Relaxed structures: Cu3TaS3Te

A uniaxial stress strained Cu3TaS3Te along [1-100]. Positive strain is tensile. Indices refer to the conventional cell of the ordered crystal (R3m). The atoms and the rest of the lattice relaxed, so that the only stress is the imposed one.

Cu3TaS3Te (R3m), relaxed in PBEsol (GPAW):
{"group": "R3m", "cell": {"a": 7.992, "c": 9.247}, "sites": [["Cu", "9b", 0.17, 0.3401, 0.6664], ["S", "9b", 0.0208, 0.5104, 0.5827], ["Ta", "3a", 0, 0, 0.8294], ["Te", "3a", 0, 0, 0.5442]]}

Cu3TaS3Te (R3m), -2% uniaxial strain along [1-100], relaxed in HSE06 (VASP):
{"group": "Cm", "cell": {"a": 7.831, "b": 8.213, "c": 5.625, "beta": 91.65}, "sites": [["Cu", "2a", 0.3385, 0.5, 0.3271], ["Cu", "4b", 0.0821, 0.244, 0.8355], ["S", "2a", 0.0682, 0, 0.6048], ["S", "4b", 0.335, 0.2728, 0.0665], ["Ta", "2a", 0.329, 0.5, 0.83], ["Te", "2a", 0.0511, 0.5, 0.555]]}

Cu3TaS3Te (R3m), -2% uniaxial strain along [1-100], relaxed in PBEsol (GPAW):
{"group": "Cm", "cell": {"a": 7.666, "b": 8.019, "c": 5.497, "beta": 91.51}, "sites": [["Cu", "2a", 0.3386, 0.5, 0.3268], ["Cu", "4b", 0.0821, 0.2436, 0.8355], ["S", "2a", 0.0752, 0, 0.5983], ["S", "4b", 0.3351, 0.2657, 0.0735], ["Ta", "2a", 0.3284, 0.5, 0.8296], ["Te", "2a", 0.0442, 0.5, 0.5481]]}

Cu3TaS3Te (R3m), -2% uniaxial strain along [1-100], relaxed in r2SCAN (VASP):
{"group": "Cm", "cell": {"a": 7.761, "b": 8.104, "c": 5.558, "beta": 91.4}, "sites": [["Cu", "2a", 0.3394, 0.5, 0.3268], ["Cu", "4b", 0.0823, 0.2435, 0.8362], ["S", "2a", 0.0718, 0, 0.6004], ["S", "4b", 0.3346, 0.2683, 0.0703], ["Ta", "2a", 0.3283, 0.5, 0.8296], ["Te", "2a", 0.0475, 0.5, 0.551]]}

Cu3TaS3Te (R3m), -1% uniaxial strain along [1-100], relaxed in HSE06 (VASP):
{"group": "Cm", "cell": {"a": 7.848, "b": 8.199, "c": 5.65, "beta": 92.46}, "sites": [["Cu", "2a", 0.3373, 0.5, 0.327], ["Cu", "4b", 0.0818, 0.2447, 0.8359], ["S", "2a", 0.0668, 0, 0.6076], ["S", "4b", 0.3364, 0.2726, 0.0659], ["Ta", "2a", 0.3295, 0.5, 0.8299], ["Te", "2a", 0.0509, 0.5, 0.5529]]}

Cu3TaS3Te (R3m), -1% uniaxial strain along [1-100], relaxed in PBEsol (GPAW):
{"group": "Cm", "cell": {"a": 7.683, "b": 8.006, "c": 5.523, "beta": 92.3}, "sites": [["Cu", "2a", 0.3375, 0.5, 0.3266], ["Cu", "4b", 0.0817, 0.2443, 0.836], ["S", "2a", 0.0738, 0, 0.6009], ["S", "4b", 0.3365, 0.2656, 0.0729], ["Ta", "2a", 0.3289, 0.5, 0.8295], ["Te", "2a", 0.0442, 0.5, 0.5461]]}

Cu3TaS3Te (R3m), -1% uniaxial strain along [1-100], relaxed in r2SCAN (VASP):
{"group": "Cm", "cell": {"a": 7.777, "b": 8.091, "c": 5.585, "beta": 92.19}, "sites": [["Cu", "2a", 0.3381, 0.5, 0.3267], ["Cu", "4b", 0.0819, 0.2443, 0.8365], ["S", "2a", 0.0705, 0, 0.6031], ["S", "4b", 0.336, 0.2683, 0.0697], ["Ta", "2a", 0.329, 0.5, 0.8295], ["Te", "2a", 0.0476, 0.5, 0.5492]]}

Cu3TaS3Te (R3m), +1% uniaxial strain along [1-100], relaxed in HSE06 (VASP):
{"group": "Cm", "cell": {"a": 7.889, "b": 8.169, "c": 5.703, "beta": 94.01}, "sites": [["Cu", "2a", 0.3353, 0.5, 0.3265], ["Cu", "4b", 0.0812, 0.2458, 0.8367], ["S", "2a", 0.0639, 0, 0.6127], ["S", "4b", 0.3391, 0.2723, 0.0647], ["Ta", "2a", 0.3302, 0.5, 0.8298], ["Te", "2a", 0.0509, 0.5, 0.5491]]}

Cu3TaS3Te (R3m), +1% uniaxial strain along [1-100], relaxed in PBEsol (GPAW):
{"group": "Cm", "cell": {"a": 7.719, "b": 7.979, "c": 5.576, "beta": 93.84}, "sites": [["Cu", "2a", 0.3354, 0.5, 0.326], ["Cu", "4b", 0.081, 0.2456, 0.8368], ["S", "2a", 0.0709, 0, 0.606], ["S", "4b", 0.3393, 0.2655, 0.0717], ["Ta", "2a", 0.3298, 0.5, 0.8293], ["Te", "2a", 0.0442, 0.5, 0.5425]]}

Cu3TaS3Te (R3m), +1% uniaxial strain along [1-100], relaxed in r2SCAN (VASP):
{"group": "Cm", "cell": {"a": 7.812, "b": 8.066, "c": 5.642, "beta": 93.7}, "sites": [["Cu", "2a", 0.3359, 0.5, 0.3263], ["Cu", "4b", 0.0814, 0.2454, 0.8371], ["S", "2a", 0.0677, 0, 0.6081], ["S", "4b", 0.3386, 0.2682, 0.0685], ["Ta", "2a", 0.3299, 0.5, 0.8294], ["Te", "2a", 0.0474, 0.5, 0.5459]]}

Cu3TaS3Te (R3m), +2% uniaxial strain along [1-100], relaxed in HSE06 (VASP) (doubtful: two programs disagree under PBEsol):
{"group": "Cm", "cell": {"a": 7.913, "b": 8.161, "c": 5.733, "beta": 94.72}, "sites": [["Cu", "2a", 0.3346, 0.5, 0.3262], ["Cu", "4b", 0.081, 0.2463, 0.837], ["S", "2a", 0.0624, 0, 0.6153], ["S", "4b", 0.3402, 0.2723, 0.064], ["Ta", "2a", 0.3305, 0.5, 0.8298], ["Te", "2a", 0.0509, 0.5, 0.5476]]}

Cu3TaS3Te (R3m), +2% uniaxial strain along [1-100], relaxed in PBEsol (GPAW) (doubtful: two programs disagree under PBEsol):
{"group": "Cm", "cell": {"a": 7.738, "b": 7.967, "c": 5.604, "beta": 94.59}, "sites": [["Cu", "2a", 0.3345, 0.5, 0.3256], ["Cu", "4b", 0.0807, 0.2462, 0.8372], ["S", "2a", 0.0694, 0, 0.6085], ["S", "4b", 0.3406, 0.2655, 0.0712], ["Ta", "2a", 0.3302, 0.5, 0.8293], ["Te", "2a", 0.0441, 0.5, 0.5408]]}

Cu3TaS3Te (R3m), +2% uniaxial strain along [1-100], relaxed in r2SCAN (VASP) (doubtful: two programs disagree under PBEsol):
{"group": "Cm", "cell": {"a": 7.831, "b": 8.053, "c": 5.671, "beta": 94.43}, "sites": [["Cu", "2a", 0.3351, 0.5, 0.326], ["Cu", "4b", 0.0812, 0.2459, 0.8375], ["S", "2a", 0.0663, 0, 0.6105], ["S", "4b", 0.3398, 0.2682, 0.0679], ["Ta", "2a", 0.3302, 0.5, 0.8294], ["Te", "2a", 0.0473, 0.5, 0.5444]]}

Cu3TaS3Te (R3m), +2% uniaxial strain along [1-100], other dimensions held, relaxed in HSE06 (VASP) (doubtful: two programs disagree under PBEsol):
{"group": "Cm", "cell": {"a": 7.927, "b": 8.183, "c": 5.756, "beta": 94.29}, "sites": [["Cu", "2a", 0.3352, 0.5, 0.3263], ["Cu", "4b", 0.0812, 0.246, 0.8369], ["S", "2a", 0.0621, 0, 0.6147], ["S", "4b", 0.3394, 0.273, 0.0631], ["Ta", "2a", 0.3303, 0.5, 0.8298], ["Te", "2a", 0.0521, 0.5, 0.55]]}

Cu3TaS3Te (R3m), +2% uniaxial strain along [1-100], other dimensions held, relaxed in PBEsol (GPAW) (doubtful: two programs disagree under PBEsol):
{"group": "Cm", "cell": {"a": 7.756, "b": 7.993, "c": 5.626, "beta": 94.14}, "sites": [["Cu", "2a", 0.3352, 0.5, 0.3256], ["Cu", "4b", 0.0809, 0.2457, 0.8371], ["S", "2a", 0.069, 0, 0.608], ["S", "4b", 0.3397, 0.2662, 0.0702], ["Ta", "2a", 0.33, 0.5, 0.8294], ["Te", "2a", 0.0455, 0.5, 0.5432]]}

Cu3TaS3Te (R3m), +2% uniaxial strain along [1-100], other dimensions held, relaxed in r2SCAN (VASP) (doubtful: two programs disagree under PBEsol):
{"group": "Cm", "cell": {"a": 7.851, "b": 8.078, "c": 5.691, "beta": 94.02}, "sites": [["Cu", "2a", 0.3356, 0.5, 0.3261], ["Cu", "4b", 0.0813, 0.2456, 0.8374], ["S", "2a", 0.0659, 0, 0.6101], ["S", "4b", 0.3391, 0.2688, 0.067], ["Ta", "2a", 0.3301, 0.5, 0.8295], ["Te", "2a", 0.0486, 0.5, 0.5464]]}
